Relaxed surfaces of Sr2LaV2O7 (C2/m)

Miller indices refer to the conventional cell with roughly a = 20.6 Å, b = 3.9 Å, c = 7.7 Å, beta = 100.6°. A slab's termination, or an adsorbate's site, needn't be the most stable one. Unless it was free, the lattice is the bulk crystal's, which may come from another functional.

A (100) slab with H added as an adsorbate (1 H, 4 La, 28 O, 8 Sr and 8 V atoms, net moment 1 μB), relaxed in r2SCAN with the first 28 atoms held:
49
Lattice="7.6711 0 0 0 7.7812 0 0 0 23.7726" pbc="T T F"
O 0.223 0 6.642
O 0.223 3.891 6.642
O 3.642 0 6.68
O 3.642 3.89 6.68
Sr 5.771 1.946 6.916
Sr 5.771 5.837 6.916
La 1.89 1.946 6.983
La 1.89 5.837 6.983
O 5.81 0.001 8.542
O 5.81 3.891 8.542
O 0.034 1.946 8.644
O 3.811 1.945 8.61
O 0.034 5.837 8.644
O 3.811 5.836 8.61
V 3.854 0 8.674
V 7.655 0.001 8.697
V 3.854 3.891 8.674
V 7.655 3.891 8.697
O 1.879 0 8.763
O 1.88 3.891 8.763
O 3.952 0 10.598
Sr 1.925 1.946 10.636
Sr 5.761 1.946 10.636
O 3.952 3.891 10.598
Sr 1.925 5.836 10.636
Sr 5.761 5.836 10.636
O 7.57 0.001 10.675
O 7.57 3.891 10.675
O 1.912 3.889 12.534
V 3.872 7.78 12.451
O 2.012 0.001 12.642
V 3.862 3.89 12.61
V 7.64 3.89 12.59
V 0.004 0 12.65
O 0.035 1.909 12.686
O 3.814 1.927 12.682
O 0.038 5.871 12.683
O 3.812 5.853 12.683
O 5.763 3.891 12.79
O 5.688 7.78 12.767
La 1.881 2.058 14.3
La 1.879 5.723 14.302
Sr 5.787 1.949 14.371
Sr 5.792 5.829 14.371
O 0.255 3.893 14.694
O 3.539 3.889 14.712
O 0.166 7.779 14.652
O 3.827 7.78 15.099
H 3.737 7.778 16.058

A (100) slab with H added as an adsorbate (1 H, 4 La, 28 O, 8 Sr and 8 V atoms, net moment 0.1 μB), relaxed in r2SCAN with the first 28 atoms held:
49
Lattice="7.6711 0 0 0 7.7812 0 0 0 23.7726" pbc="T T F"
O 0.223 0 6.642
O 0.223 3.891 6.642
O 3.642 0 6.68
O 3.642 3.89 6.68
Sr 5.771 1.946 6.916
Sr 5.771 5.837 6.916
La 1.89 1.946 6.983
La 1.89 5.837 6.983
O 5.81 0.001 8.542
O 5.81 3.891 8.542
O 0.034 1.946 8.644
O 3.811 1.945 8.61
O 0.034 5.837 8.644
O 3.811 5.836 8.61
V 3.854 0 8.674
V 7.655 0.001 8.697
V 3.854 3.891 8.674
V 7.655 3.891 8.697
O 1.879 0 8.763
O 1.88 3.891 8.763
O 3.952 0 10.598
Sr 1.925 1.946 10.636
Sr 5.761 1.946 10.636
O 3.952 3.891 10.598
Sr 1.925 5.836 10.636
Sr 5.761 5.836 10.636
O 7.57 0.001 10.675
O 7.57 3.891 10.675
O 1.959 3.915 12.466
O 3.848 5.837 12.461
O 1.958 7.757 12.466
V 0.004 0.033 12.599
O 0.05 1.946 12.588
V 0.004 3.859 12.599
V 3.864 3.913 12.556
O 0.005 5.836 12.647
V 3.863 7.759 12.557
O 5.715 0.033 12.716
O 3.802 1.945 12.711
O 5.714 3.859 12.716
La 1.947 5.835 14.262
Sr 5.669 5.836 14.338
La 2.131 1.949 14.439
O 0.182 0.05 14.505
Sr 5.772 1.947 14.483
O 0.185 3.841 14.51
O 3.601 4.121 14.494
O 3.602 7.551 14.493
H 3.832 1.946 16.109

A (100) slab with H added as an adsorbate (1 H, 4 La, 28 O, 8 Sr and 8 V atoms, net moment 1 μB), relaxed in r2SCAN with the first 28 atoms held:
49
Lattice="7.6711 0 0 0 7.7812 0 0 0 23.7726" pbc="T T F"
O 0.223 0 6.642
O 0.223 3.891 6.642
O 3.642 0 6.68
O 3.642 3.89 6.68
Sr 5.771 1.946 6.916
Sr 5.771 5.837 6.916
La 1.89 1.946 6.983
La 1.89 5.837 6.983
O 5.81 0.001 8.542
O 5.81 3.891 8.542
O 0.034 1.946 8.644
O 3.811 1.945 8.61
O 0.034 5.837 8.644
O 3.811 5.836 8.61
V 3.854 0 8.674
V 7.655 0.001 8.697
V 3.854 3.891 8.674
V 7.655 3.891 8.697
O 1.879 0 8.763
O 1.88 3.891 8.763
O 3.952 0 10.598
Sr 1.925 1.946 10.636
Sr 5.761 1.946 10.636
O 3.952 3.891 10.598
Sr 1.925 5.836 10.636
Sr 5.761 5.836 10.636
O 7.57 0.001 10.675
O 7.57 3.891 10.675
O 1.958 0.004 12.341
O 1.969 3.889 12.492
V 0.014 0.001 12.578
V 3.832 0.001 12.578
O 3.822 1.941 12.622
O 0.032 1.953 12.628
V 3.909 3.892 12.58
V 7.639 3.891 12.599
O 0.037 5.831 12.629
O 3.816 5.842 12.619
O 5.717 3.895 12.737
O 5.716 7.78 12.748
La 1.965 2.014 14.267
La 1.964 5.769 14.268
O 0.327 0.005 14.364
O 3.462 0.001 14.461
Sr 5.748 1.855 14.512
Sr 5.745 5.926 14.512
O 0.242 3.893 14.569
O 3.593 3.895 14.611
H 5.824 0.001 16.124

A (100) slab with H added as an adsorbate (1 H, 4 La, 28 O, 8 Sr and 8 V atoms, net moment 0.3 μB), relaxed in r2SCAN with the first 28 atoms held:
49
Lattice="7.6711 0 0 0 7.7812 0 0 0 23.7726" pbc="T T F"
O 0.223 0 6.642
O 0.223 3.891 6.642
O 3.642 0 6.68
O 3.642 3.89 6.68
Sr 5.771 1.946 6.916
Sr 5.771 5.837 6.916
La 1.89 1.946 6.983
La 1.89 5.837 6.983
O 5.81 0.001 8.542
O 5.81 3.891 8.542
O 0.034 1.946 8.644
O 3.811 1.945 8.61
O 0.034 5.837 8.644
O 3.811 5.836 8.61
V 3.854 0 8.674
V 7.655 0.001 8.697
V 3.854 3.891 8.674
V 7.655 3.891 8.697
O 1.879 0 8.763
O 1.88 3.891 8.763
O 3.952 0 10.598
Sr 1.925 1.946 10.636
Sr 5.761 1.946 10.636
O 3.952 3.891 10.598
Sr 1.925 5.836 10.636
Sr 5.761 5.836 10.636
O 7.57 0.001 10.675
O 7.57 3.891 10.675
O 1.962 0.044 12.472
O 7.66 1.946 12.461
O 1.963 3.85 12.477
V 0.006 0.023 12.578
O 3.866 1.945 12.641
V 0 3.87 12.578
V 3.865 3.921 12.58
O 3.783 5.839 12.576
V 3.861 7.751 12.587
O 5.723 3.939 12.73
O 0.092 5.837 12.73
O 5.719 7.736 12.718
La 1.983 1.963 14.261
Sr 5.813 1.954 14.333
O 0.162 0.243 14.406
O 0.183 3.642 14.438
La 1.923 5.815 14.427
Sr 5.833 5.835 14.497
O 3.584 3.936 14.608
O 3.597 7.732 14.584
H 0.137 5.856 16.074

A (100) slab with H added as an adsorbate (1 H, 4 La, 28 O, 8 Sr and 8 V atoms, net moment 1 μB), relaxed in r2SCAN with the first 28 atoms held:
49
Lattice="7.6711 0 0 0 7.7812 0 0 0 23.7726" pbc="T T F"
O 0.223 0 6.642
O 0.223 3.891 6.642
O 3.642 0 6.68
O 3.642 3.89 6.68
Sr 5.771 1.946 6.916
Sr 5.771 5.837 6.916
La 1.89 1.946 6.983
La 1.89 5.837 6.983
O 5.81 0.001 8.542
O 5.81 3.891 8.542
O 0.034 1.946 8.644
O 3.811 1.945 8.61
O 0.034 5.837 8.644
O 3.811 5.836 8.61
V 3.854 0 8.674
V 7.655 0.001 8.697
V 3.854 3.891 8.674
V 7.655 3.891 8.697
O 1.879 0 8.763
O 1.88 3.891 8.763
O 3.952 0 10.598
Sr 1.925 1.946 10.636
Sr 5.761 1.946 10.636
O 3.952 3.891 10.598
Sr 1.925 5.836 10.636
Sr 5.761 5.836 10.636
O 7.57 0.001 10.675
O 7.57 3.891 10.675
O 1.977 0.001 12.463
O 5.721 3.891 12.504
V 0.022 0.001 12.598
V 3.838 0.001 12.572
O 0.059 1.939 12.636
O 3.801 1.953 12.629
O 1.949 3.891 12.633
V 3.909 3.891 12.586
V 7.662 3.891 12.592
O 0.059 5.843 12.637
O 3.8 5.828 12.629
O 5.708 0 12.752
Sr 5.739 1.972 14.348
Sr 5.738 5.81 14.347
La 1.973 1.945 14.392
O 7.499 3.89 14.38
La 1.974 5.839 14.392
O 3.963 3.89 14.481
O 0.294 0.003 14.582
O 3.563 0.001 14.624
H 1.83 3.895 15.989

A (100) slab (4 La, 28 O, 8 Sr and 8 V atoms), relaxed in r2SCAN with the first 28 atoms held:
48
Lattice="7.6711 0 0 0 7.7812 0 0 0 23.7726" pbc="T T F"
O 0.223 0 6.642
O 0.223 3.891 6.642
O 3.642 0 6.68
O 3.642 3.89 6.68
Sr 5.771 1.946 6.916
Sr 5.771 5.837 6.916
La 1.89 1.946 6.983
La 1.89 5.837 6.983
O 5.81 0.001 8.542
O 5.81 3.891 8.542
O 0.034 1.946 8.644
O 3.811 1.945 8.61
O 0.034 5.837 8.644
O 3.811 5.836 8.61
V 3.854 0 8.674
V 7.655 0.001 8.697
V 3.854 3.891 8.674
V 7.655 3.891 8.697
O 1.879 0 8.763
O 1.88 3.891 8.763
O 3.952 0 10.598
Sr 1.925 1.946 10.636
Sr 5.761 1.946 10.636
O 3.952 3.891 10.598
Sr 1.925 5.836 10.636
Sr 5.761 5.836 10.636
O 7.57 0.001 10.675
O 7.57 3.891 10.675
O 1.969 0.001 12.51
O 1.971 3.89 12.51
V 3.867 0 12.575
V 7.666 0 12.599
O 3.816 1.945 12.628
V 3.865 3.891 12.575
V 7.667 3.891 12.598
O 3.815 5.837 12.628
O 5.712 0 12.732
O 0.038 1.945 12.661
O 5.712 3.891 12.731
O 0.039 5.837 12.661
La 1.961 1.944 14.289
La 1.96 5.837 14.289
Sr 5.748 1.946 14.357
Sr 5.749 5.835 14.357
O 0.208 0 14.591
O 3.625 0 14.634
O 0.207 3.891 14.592
O 3.627 3.891 14.632
